Relaxed structures from a DFT study of HfCl4 adsorbed on α-cristobalite SiO2(101) with 4.9 single silanols per nm²

They can include metastable forms and reference structures, such as a clean host or a free molecule. Learned potentials proposed many of the starting structures, and made any amorphous part.

A slab (Cl4H16HfO64Si32), relaxed in r2SCAN+rVV10 with the first 40 atoms held:
117
Lattice="12.8567 0 0 -2.0524 12.6918 0 0 0 29" pbc="T T F"
H 7.08 2.814 5
H 3.353 5.987 5
H -0.375 9.16 5
H 8.755 12.333 5
H 1.73 0.184 5.474
H 10.859 3.357 5.474
H 7.132 6.53 5.474
H 3.405 9.703 5.474
O 5.86 1.102 6.332
O 2.133 4.275 6.332
O 11.262 7.448 6.332
O 7.535 10.621 6.332
Si 6.589 2.542 6.355
Si 2.862 5.715 6.355
Si -0.866 8.888 6.355
Si 8.264 12.061 6.355
Si 2.254 0.294 6.843
O 9.267 0.518 6.773
Si 11.383 3.467 6.843
O 5.539 3.691 6.773
Si 7.656 6.64 6.843
O 1.812 6.864 6.773
Si 3.929 9.813 6.843
O 10.941 10.037 6.773
O 0 2.816 6.898
O 9.129 5.989 6.898
O 5.402 9.162 6.898
O 1.675 12.335 6.898
Si 5.232 0.017 7.345
O 2.383 1.84 7.29
Si 1.505 3.19 7.345
O 11.512 5.013 7.29
Si 10.634 6.363 7.345
O 7.785 8.186 7.29
Si 6.907 9.536 7.345
O 4.058 11.358 7.29
O 7.806 2.577 7.414
O 4.078 5.75 7.414
O 0.351 8.923 7.414
O 9.48 12.096 7.414
Si 9.099 1.721 7.843
Si 5.375 4.893 7.843
O 10.41 2.664 7.871
O 6.68 5.845 7.863
Si 1.651 8.065 7.855
O 2.952 9.024 7.861
Si 10.778 11.236 7.857
O -0.773 12.19 7.864
O 5.276 0.651 8.826
O 1.552 3.794 8.843
O 10.693 6.99 8.828
O 6.93 10.184 8.825
O 8.848 1.16 9.348
O 5.158 4.301 9.323
O 1.479 7.498 9.354
O 10.565 10.683 9.36
O 1.775 11.665 10.238
Si 4.606 0.386 10.262
O 0.182 2.1 10.293
Si 0.944 3.53 10.315
O 9.279 5.313 10.251
Si 10.079 6.72 10.293
O 5.538 8.489 10.255
Si 6.341 9.883 10.292
O 3.62 1.595 10.633
O 9.043 7.906 10.638
O -0.081 4.722 10.667
O 5.332 11.098 10.695
Si 9.466 1.377 10.819
Si 5.729 4.498 10.823
O 10.899 0.678 10.924
O 7.197 3.835 10.93
Si 1.992 7.681 10.883
Si 11.089 10.823 10.889
O -0.283 10.211 11.022
O 3.47 7.06 11.07
O 5.874 6.058 11.205
O 9.58 2.907 11.283
Si 8.698 4.271 11.338
O 2.107 9.247 11.282
O 5.798 0.364 11.371
Si 12.414 1.066 11.366
O 2.103 3.526 11.443
O 11.247 6.717 11.403
Si 5.012 7.416 11.367
O 7.518 9.904 11.384
Si 1.244 10.604 11.356
O -1.667 12.372 11.352
Si 5.099 12.296 11.715
Si 3.459 2.724 11.796
O 4.711 3.741 11.816
Si -0.287 5.865 11.807
O 0.962 6.894 11.837
Si 8.814 9.023 11.788
O 8.431 0.622 11.88
O 10.1 9.997 11.857
O 12.48 1.828 12.796
O 8.807 4.987 12.787
O 5.18 8.048 12.847
O 1.491 11.232 12.835
H 1.112 12.093 13.048
O 3.339 1.979 13.231
H 6.073 8.1 13.212
O 8.442 8.311 13.198
H -0.423 4.237 13.327
O -0.487 5.196 13.259
O 5.114 11.832 13.312
H 8.824 7.443 13.372
H 12.032 1.422 13.547
H 8.944 4.419 13.557
H 4.357 11.386 13.712
H 4.114 2.055 13.8
Cl 8.325 11.963 13.949
Cl 6.641 2.166 14.007
Hf 8.502 0.677 14.368
Cl 9.903 2.543 14.795
Cl 5.822 12.545 16.426

A slab (Cl4H16HfO64Si32), relaxed in r2SCAN+rVV10 with the first 40 atoms held:
117
Lattice="12.8567 0 0 -2.0524 12.6918 0 0 0 29" pbc="T T F"
H 7.08 2.814 5
H 3.353 5.987 5
H -0.375 9.16 5
H 8.755 12.333 5
H 1.73 0.184 5.474
H 10.859 3.357 5.474
H 7.132 6.53 5.474
H 3.405 9.703 5.474
O 5.86 1.102 6.332
O 2.133 4.275 6.332
O 11.262 7.448 6.332
O 7.535 10.621 6.332
Si 6.589 2.542 6.355
Si 2.862 5.715 6.355
Si -0.866 8.888 6.355
Si 8.264 12.061 6.355
Si 2.254 0.294 6.843
O 9.267 0.518 6.773
Si 11.383 3.467 6.843
O 5.539 3.691 6.773
Si 7.656 6.64 6.843
O 1.812 6.864 6.773
Si 3.929 9.813 6.843
O 10.941 10.037 6.773
O 0 2.816 6.898
O 9.129 5.989 6.898
O 5.402 9.162 6.898
O 1.675 12.335 6.898
Si 5.232 0.017 7.345
O 2.383 1.84 7.29
Si 1.505 3.19 7.345
O 11.512 5.013 7.29
Si 10.634 6.363 7.345
O 7.785 8.186 7.29
Si 6.907 9.536 7.345
O 4.058 11.358 7.29
O 7.806 2.577 7.414
O 4.078 5.75 7.414
O 0.351 8.923 7.414
O 9.48 12.096 7.414
Si 9.107 1.719 7.853
O 10.408 2.674 7.865
Si 5.379 4.895 7.855
O 6.682 5.848 7.862
Si 1.649 8.066 7.853
O 2.953 9.02 7.864
Si 10.775 11.236 7.851
O -0.775 12.188 7.865
O 5.227 0.629 8.841
O 1.528 3.819 8.83
O 10.659 7.004 8.823
O 6.958 10.193 8.812
O 10.539 10.651 9.336
O 8.92 1.146 9.355
O 5.199 4.357 9.369
O 1.455 7.499 9.353
O 9.248 5.303 10.236
O 5.498 8.484 10.161
Si 6.282 9.899 10.236
Si 4.572 0.397 10.298
O 0.109 2.13 10.255
Si 0.872 3.558 10.278
Si 10.003 6.736 10.267
O 1.69 11.7 10.295
O -0.156 4.758 10.616
O 8.963 7.921 10.613
O 5.234 11.085 10.572
O 3.616 1.639 10.667
Si 9.416 1.336 10.887
Si 5.685 4.563 10.903
Si 1.935 7.695 10.888
Si 11.046 10.82 10.864
O -0.347 10.166 11.025
O 10.887 0.728 11.117
O 7.154 3.945 11.135
O 3.421 7.104 11.102
O 9.505 2.891 11.299
O 5.8 6.126 11.313
Si 4.96 7.5 11.34
O 2.041 9.255 11.299
O -1.66 12.38 11.257
O 5.768 0.362 11.393
Si 12.44 1.078 11.382
O 2.031 3.593 11.404
Si 8.705 4.29 11.388
O 11.171 6.769 11.386
O 7.419 9.919 11.379
Si 1.164 10.612 11.382
Si 5.053 12.225 11.697
O 8.371 0.513 11.821
Si 3.372 2.78 11.797
Si -0.376 5.895 11.752
O 0.907 6.878 11.833
Si 8.733 9.05 11.756
O 10.006 10.043 11.831
O 4.636 3.787 11.852
O 8.931 4.993 12.84
O 5.156 8.312 12.752
O 1.311 11.31 12.834
O -0.202 1.74 12.851
H 4.872 10.397 12.993
O 4.856 11.368 13.119
H 0.675 1.641 13.243
O 3.042 2.138 13.247
H 9.826 4.933 13.201
O -0.742 5.201 13.177
H 6.025 8.229 13.17
O 8.363 8.341 13.171
H 8.725 7.466 13.347
H -0.292 4.386 13.418
H 1.631 10.793 13.583
H 3.739 1.655 13.705
Cl 6.194 1.301 14.47
Cl 3.136 10.09 15.269
Cl 6.906 11.225 15.428
Hf 4.679 11.873 15.351
Cl 4.365 12.417 17.583

A slab (Cl4H16HfO64Si32), relaxed in r2SCAN+rVV10 with the first 40 atoms held:
117
Lattice="12.8567 0 0 -2.0524 12.6918 0 0 0 29" pbc="T T F"
H 7.08 2.814 5
H 3.353 5.987 5
H -0.375 9.16 5
H 8.755 12.333 5
H 1.73 0.184 5.474
H 10.859 3.357 5.474
H 7.132 6.53 5.474
H 3.405 9.703 5.474
O 5.86 1.102 6.332
O 2.133 4.275 6.332
O 11.262 7.448 6.332
O 7.535 10.621 6.332
Si 6.589 2.542 6.355
Si 2.862 5.715 6.355
Si -0.866 8.888 6.355
Si 8.264 12.061 6.355
Si 2.254 0.294 6.843
O 9.267 0.518 6.773
Si 11.383 3.467 6.843
O 5.539 3.691 6.773
Si 7.656 6.64 6.843
O 1.812 6.864 6.773
Si 3.929 9.813 6.843
O 10.941 10.037 6.773
O 0 2.816 6.898
O 9.129 5.989 6.898
O 5.402 9.162 6.898
O 1.675 12.335 6.898
Si 5.232 0.017 7.345
O 2.383 1.84 7.29
Si 1.505 3.19 7.345
O 11.512 5.013 7.29
Si 10.634 6.363 7.345
O 7.785 8.186 7.29
Si 6.907 9.536 7.345
O 4.058 11.358 7.29
O 7.806 2.577 7.414
O 4.078 5.75 7.414
O 0.351 8.923 7.414
O 9.48 12.096 7.414
Si 9.099 1.719 7.844
Si 5.375 4.893 7.843
O 10.409 2.664 7.871
O 6.679 5.846 7.863
Si 1.652 8.065 7.855
O 2.953 9.024 7.862
Si 10.78 11.238 7.853
O -0.773 12.191 7.864
O 5.287 0.661 8.82
O 1.566 3.798 8.84
O 10.646 6.989 8.836
O 6.932 10.196 8.816
O 8.861 1.138 9.347
O 5.156 4.291 9.319
O 1.482 7.499 9.355
O 10.579 10.683 9.356
O 5.595 8.46 10.25
O 1.827 11.644 10.223
Si 4.632 0.377 10.257
O 0.189 2.104 10.277
Si 0.963 3.528 10.312
O 9.306 5.295 10.299
Si 10.085 6.712 10.331
Si 6.367 9.87 10.285
O 3.627 1.565 10.642
O -0.056 4.72 10.67
O 9.044 7.877 10.745
O 5.327 11.06 10.694
Si 9.488 1.342 10.816
Si 5.751 4.466 10.812
O 10.926 0.647 10.924
O 7.216 3.795 10.891
Si 2.021 7.67 10.877
Si -1.723 10.839 10.871
O 3.504 7.052 11.033
O -0.244 10.215 10.996
O 5.899 6.023 11.203
O 9.597 2.868 11.281
Si 5.047 7.387 11.349
O 2.14 9.234 11.287
O 7.563 9.93 11.348
Si 1.283 10.594 11.344
O -1.612 12.388 11.328
O 5.833 0.366 11.359
Si 12.438 1.064 11.351
O 2.125 3.509 11.438
Si 8.707 4.229 11.354
O 11.3 6.729 11.387
Si 5.115 12.267 11.705
Si 3.476 2.704 11.796
O 4.739 3.707 11.812
Si -0.254 5.866 11.808
O 1.011 6.878 11.843
Si 8.855 9.068 11.819
O 8.467 0.567 11.884
O 10.148 10.032 11.854
O 12.501 1.825 12.781
O 8.77 4.894 12.817
O 5.21 8.016 12.834
O 1.524 11.233 12.821
H 1.146 12.097 13.024
O 3.352 1.964 13.235
H 6.085 7.963 13.237
H -0.414 4.234 13.316
O -0.448 5.195 13.261
O 8.545 8.425 13.274
O 5.111 11.797 13.302
H 12.033 1.444 13.533
H 8.892 4.334 13.59
H 4.34 11.365 13.691
H 4.118 2.058 13.813
Cl 6.683 2.132 14.019
H 8.672 9 14.033
Cl 8.319 11.837 13.984
Hf 8.511 0.609 14.363
Cl 9.963 2.427 14.798
Cl 5.809 12.477 16.417

A slab (Cl4H16HfO64Si32), relaxed in r2SCAN+rVV10 with the first 40 atoms held:
117
Lattice="12.8567 0 0 -2.0524 12.6918 0 0 0 29" pbc="T T F"
H 7.08 2.814 5
H 3.353 5.987 5
H -0.375 9.16 5
H 8.755 12.333 5
H 1.73 0.184 5.474
H 10.859 3.357 5.474
H 7.132 6.53 5.474
H 3.405 9.703 5.474
O 5.86 1.102 6.332
O 2.133 4.275 6.332
O 11.262 7.448 6.332
O 7.535 10.621 6.332
Si 6.589 2.542 6.355
Si 2.862 5.715 6.355
Si -0.866 8.888 6.355
Si 8.264 12.061 6.355
Si 2.254 0.294 6.843
O 9.267 0.518 6.773
Si 11.383 3.467 6.843
O 5.539 3.691 6.773
Si 7.656 6.64 6.843
O 1.812 6.864 6.773
Si 3.929 9.813 6.843
O 10.941 10.037 6.773
O 0 2.816 6.898
O 9.129 5.989 6.898
O 5.402 9.162 6.898
O 1.675 12.335 6.898
Si 5.232 0.017 7.345
O 2.383 1.84 7.29
Si 1.505 3.19 7.345
O 11.512 5.013 7.29
Si 10.634 6.363 7.345
O 7.785 8.186 7.29
Si 6.907 9.536 7.345
O 4.058 11.358 7.29
O 7.806 2.577 7.414
O 4.078 5.75 7.414
O 0.351 8.923 7.414
O 9.48 12.096 7.414
Si 5.377 4.892 7.85
Si 9.108 1.72 7.852
O 10.406 2.679 7.863
O 6.679 5.847 7.864
Si 1.649 8.061 7.861
O 2.952 9.017 7.865
Si 10.78 11.239 7.856
O -0.773 12.192 7.863
O 5.246 0.643 8.831
O 1.563 3.863 8.804
O 10.621 7.023 8.818
O 6.902 10.171 8.826
O 5.188 4.303 9.344
O 8.935 1.155 9.355
O 1.452 7.485 9.364
O 10.587 10.69 9.364
O 0.122 2.124 10.121
Si 0.881 3.551 10.22
O 9.13 5.395 10.23
Si 4.594 0.388 10.281
Si 9.959 6.791 10.266
O 5.445 8.537 10.287
Si 6.238 9.952 10.277
O 1.795 11.641 10.277
O 3.557 1.584 10.613
O -0.185 4.715 10.563
O 5.247 11.182 10.614
O 8.993 8.011 10.665
Si 9.415 1.396 10.886
Si 5.639 4.519 10.883
Si 1.917 7.649 10.912
Si 11.069 10.898 10.901
O 10.896 0.816 11.139
O 3.399 7.063 11.145
O -0.322 10.277 11.127
O 9.52 2.98 11.211
O 7.111 3.907 11.163
O 5.777 6.085 11.247
Si 12.454 1.164 11.329
Si 8.652 4.321 11.337
O 11.154 6.702 11.346
O 2.002 9.204 11.33
O -1.656 12.461 11.291
O 5.759 0.461 11.401
O 2.021 3.591 11.362
Si 4.941 7.464 11.404
O 7.411 9.984 11.383
Si 1.226 10.617 11.411
Si 3.33 2.722 11.745
Si -0.406 5.836 11.7
O 8.365 0.617 11.831
O 4.597 3.725 11.828
O 0.881 6.793 11.838
Si 8.733 9.153 11.798
Si 5.039 12.311 11.763
O 10.011 10.141 11.857
O -0.114 1.986 12.711
O 8.94 5.037 12.811
O 5.156 8.085 12.884
O 1.433 11.311 12.867
H -0.549 3.972 12.98
H 0.761 1.874 13.111
O -0.779 4.925 13.07
O 2.949 2.035 13.168
H 6.057 8.096 13.235
O 8.332 8.51 13.226
O 4.697 11.637 13.198
H 2.306 11.21 13.269
H 3.367 1.201 13.406
H 8.16 5.232 13.356
H 5.296 10.986 13.571
H 9.05 8.141 13.771
Cl 11.034 7.445 14.315
Cl 10.265 2.762 14.463
Hf 10.514 5.105 14.73
Cl 8.408 5.6 15.693
Cl 11.902 4.952 16.568
